Relaxed surfaces of Si4ZrSeHfSbTi (Pmm2)

Miller indices refer to the conventional cell with roughly a = 3.6 Å, b = 3.6 Å, c = 25.0 Å. A slab's termination, or an adsorbate's site, needn't be the most stable one. Unless it was free, the lattice is the bulk crystal's, which may come from another functional.

A (001) slab (2 Hf, 2 Sb, 2 Se, 8 Si, 2 Ti and 2 Zr atoms), relaxed in r2SCAN with the first 10 atoms held:
18
Lattice="3.6018 0 0 0 3.5868 0 0 0 37.9493" pbc="T T F"
Ti 1.801 1.793 12.712
Si 0 0 13.3
Si 0 1.793 14.896
Ti 1.801 0 15.45
Si 0 0 17.46
Si 1.801 1.793 17.463
Hf 0 1.793 19.533
Sb 1.801 0 21.002
Sb 1.801 1.793 23.663
Hf 0 0 25.138
Se 1.801 1.793 7.426
Zr 0 0 8.574
Si 1.801 0 10.719
Si 0 1.793 10.721
Si 1.801 0 27.225
Si 0 1.793 27.222
Zr 1.801 1.793 29.399
Se 0 0 30.516

A (001) slab (2 Hf, 2 Sb, 2 Se, 8 Si, 2 Ti and 2 Zr atoms), relaxed in r2SCAN with the first 10 atoms held:
18
Lattice="3.6018 0 0 0 3.5868 0 0 0 37.5437" pbc="T T F"
Zr 1.801 1.793 13.242
Se 0 0 14.286
Se 1.801 1.793 16.541
Zr 0 0 17.614
Si 1.801 0 19.768
Si 0 1.793 19.767
Ti 1.801 1.793 21.754
Si 0 0 22.342
Si 0 1.793 23.938
Ti 1.801 0 24.491
Sb 1.801 1.793 7.291
Hf 0 0 8.971
Si 1.801 0 11.054
Si 0 1.793 11.057
Si 0 0 26.508
Si 1.801 1.793 26.514
Hf 0 1.793 28.58
Sb 1.801 0 30.296
